Relaxed structures: P63/mmc Cd(10-10) on Pnma SrHfO3(010)

2 cells of Cd(10-10) on 1 of SrHfO3(010), with [0001] along [001]; the film is strained by +3.8% and −3.1% in the plane and +0.5% along its normal. The learned potential PET-MAD placed the film on the substrate, for up to three pairs of terminations. DFT then relaxed up to 6 Å on each side of the interface, with the rest of the substrate held and the rest of the film rigid, and the same atoms of each slab alone.

The interface (Cd20Hf10O30Sr10), relaxed in r2SCAN+rVV10:
70
Lattice="5.7614 0 0 0 5.779 0 0 0 46.08" pbc="T T F"
O 4.234 1.351 6.962
O 4.414 4.239 6.955
Hf 5.706 0.008 7.211
Hf 2.937 2.899 7.212
O 1.383 1.493 7.393
O 1.503 4.384 7.393
Sr 2.836 0.076 9.025
Sr 0.044 2.965 9.022
O 5.396 5.722 9.15
O 3.25 2.837 9.151
O 1.238 1.646 10.891
O 1.643 4.537 10.894
Hf 2.87 2.878 11.196
Hf 0.008 5.767 11.197
O 4.139 1.263 11.475
O 4.503 4.152 11.475
O 0.393 0.079 13.22
Sr 5.731 2.748 13.22
O 2.488 2.969 13.22
Sr 2.91 5.638 13.22
O 4.139 1.263 14.965
O 4.503 4.152 14.965
Hf 0 0 15.257
Hf 2.881 2.889 15.257
O 1.258 1.627 15.548
O 1.622 4.516 15.548
Sr 2.851 0.141 17.293
O 3.273 2.81 17.293
Sr 0.03 3.031 17.293
O 5.369 5.7 17.293
O 1.258 1.627 19.038
O 1.622 4.516 19.038
Hf 0 0 19.33
Hf 2.881 2.889 19.33
O 4.139 1.263 19.621
O 4.503 4.152 19.621
Sr 5.739 2.744 21.348
Sr 2.902 5.633 21.347
O 0.394 0.096 21.364
O 2.487 2.985 21.364
O 4.095 1.233 23.111
O 4.546 4.122 23.111
Hf 5.754 0.027 23.421
Hf 2.887 2.917 23.421
O 1.223 1.678 23.688
O 1.657 4.567 23.688
Sr 2.892 0.214 25.328
Sr 5.75 3.104 25.328
O 3.29 2.783 25.425
O 5.351 5.673 25.425
Cd 5.345 0.119 27.76
Cd 3.294 3.006 27.759
Cd 0.574 2.711 28.715
Cd 2.303 5.598 28.714
Cd 3.967 1.804 30.374
Cd 4.671 4.693 30.373
Cd 1.136 0.786 31.238
Cd 1.74 3.676 31.239
Cd 4.32 0.594 33.008
Cd 4.32 3.483 33.008
Cd 1.44 2.039 33.873
Cd 1.44 4.928 33.873
Cd 4.323 2.038 35.743
Cd 4.323 4.927 35.743
Cd 1.441 0.589 36.421
Cd 1.441 3.478 36.421
Cd 4.314 0.588 38.553
Cd 4.314 3.478 38.553
Cd 1.427 2.028 39.073
Cd 1.427 4.917 39.073

The strained slab of P63/mmc Cd(10-10) alone (Cd20), relaxed in r2SCAN+rVV10:
20
Lattice="5.7614 0 0 0 5.779 0 0 0 25.6" pbc="T T F"
Cd 4.203 0.79 7.3
Cd 4.714 3.679 7.324
Cd 1.559 2.233 7.737
Cd 1.548 5.135 7.737
Cd 4.304 2.237 9.869
Cd 4.301 5.125 9.869
Cd 1.446 0.792 10.511
Cd 1.405 3.682 10.51
Cd 4.304 0.792 12.37
Cd 4.304 3.681 12.37
Cd 1.424 2.237 13.235
Cd 1.424 5.126 13.235
Cd 4.307 2.236 15.105
Cd 4.307 5.125 15.105
Cd 1.425 0.787 15.783
Cd 1.425 3.676 15.783
Cd 4.298 0.786 17.915
Cd 4.298 3.676 17.915
Cd 1.411 2.226 18.435
Cd 1.411 5.115 18.435

The interface (Cd20Hf10O30Sr10), relaxed in r2SCAN+rVV10:
70
Lattice="5.7614 0 0 0 5.779 0 0 0 46.08" pbc="T T F"
O 3.241 2.734 7.034
O 5.402 5.622 7.034
Sr 2.999 0.218 7.174
Sr 5.648 3.11 7.178
O 1.177 1.712 8.796
O 1.706 4.602 8.797
Hf 0.015 0.022 9.03
Hf 2.866 2.91 9.03
O 4.068 1.192 9.317
O 4.577 4.08 9.318
O 0.386 0.096 11.113
Sr 5.743 2.741 11.13
O 2.497 2.986 11.113
Sr 2.902 5.629 11.128
O 4.139 1.263 12.853
O 4.503 4.152 12.853
Hf 0 0 13.144
Hf 2.881 2.889 13.144
O 1.258 1.627 13.435
O 1.622 4.516 13.435
Sr 2.851 0.141 15.181
O 3.273 2.81 15.181
Sr 0.03 3.031 15.181
O 5.369 5.7 15.181
O 1.258 1.627 16.926
O 1.622 4.516 16.926
Hf 0 0 17.217
Hf 2.881 2.889 17.217
O 4.139 1.263 17.509
O 4.503 4.152 17.509
O 0.393 0.079 19.254
Sr 5.731 2.748 19.254
O 2.488 2.969 19.254
Sr 2.91 5.638 19.254
O 4.141 1.266 20.993
O 4.502 4.155 20.993
Hf 2.874 2.884 21.279
Hf 0.007 5.774 21.279
O 1.253 1.634 21.576
O 1.628 4.524 21.576
O 3.278 2.84 23.327
O 5.364 5.729 23.327
Sr 2.86 0.103 23.376
Sr 0.021 2.993 23.376
O 1.377 1.515 24.945
O 1.504 4.404 24.944
Hf 0.018 0.028 25.281
Hf 2.864 2.917 25.281
O 4.231 1.357 25.537
O 4.412 4.246 25.538
Cd 4.065 1.271 27.887
Cd 4.578 4.16 27.884
Cd 1.532 2.784 28.445
Cd 1.355 5.673 28.447
Cd 4.58 2.708 30.385
Cd 4.108 5.598 30.389
Cd 1.491 1.314 31.13
Cd 1.438 4.204 31.131
Cd 4.353 1.292 32.908
Cd 4.353 4.181 32.908
Cd 1.472 2.736 33.773
Cd 1.472 5.626 33.773
Cd 4.356 2.736 35.643
Cd 4.356 5.625 35.643
Cd 1.474 1.287 36.321
Cd 1.474 4.176 36.321
Cd 4.347 1.286 38.453
Cd 4.347 4.176 38.453
Cd 1.46 2.726 38.973
Cd 1.46 5.615 38.973
